Relaxed structures: CsLiSnN2

Biaxial strain was applied to CsLiSnN2 in the (001) plane. Positive strain is tensile. Indices refer to the conventional cell of the ordered crystal (P-4m2). The atoms and the rest of the lattice relaxed, so that the only stress is the imposed one.

CsLiSnN2 (P-4m2), -0.5% biaxial strain in the (001) plane, relaxed in PBEsol (VASP):
{"group": "P-4m2", "cell": {"a": 3.726, "c": 6.797}, "sites": [["Cs", "1a", 0, 0, 0], ["Li", "1d", 0, 0, 0.5], ["N", "2g", 0, 0.5, 0.6446], ["Sn", "1c", 0.5, 0.5, 0.5]]}

CsLiSnN2 (P-4m2), +0.5% biaxial strain in the (001) plane, relaxed in PBEsol (VASP):
{"group": "P-4m2", "cell": {"a": 3.763, "c": 6.754}, "sites": [["Cs", "1a", 0, 0, 0], ["Li", "1d", 0, 0, 0.5], ["N", "2g", 0, 0.5, 0.6423], ["Sn", "1c", 0.5, 0.5, 0.5]]}

CsLiSnN2 (P-4m2), +1% biaxial strain in the (001) plane, relaxed in PBEsol (VASP):
{"group": "P-4m2", "cell": {"a": 3.782, "c": 6.731}, "sites": [["Cs", "1a", 0, 0, 0], ["Li", "1d", 0, 0, 0.5], ["N", "2g", 0, 0.5, 0.6411], ["Sn", "1c", 0.5, 0.5, 0.5]]}

CsLiSnN2 (P-4m2), +1% biaxial strain in the (001) plane, other dimensions held, relaxed in PBEsol (VASP):
{"group": "P-4m2", "cell": {"a": 3.782, "c": 6.776}, "sites": [["Cs", "1a", 0, 0, 0], ["Li", "1d", 0, 0, 0.5], ["N", "2g", 0, 0.5, 0.6409], ["Sn", "1c", 0.5, 0.5, 0.5]]}
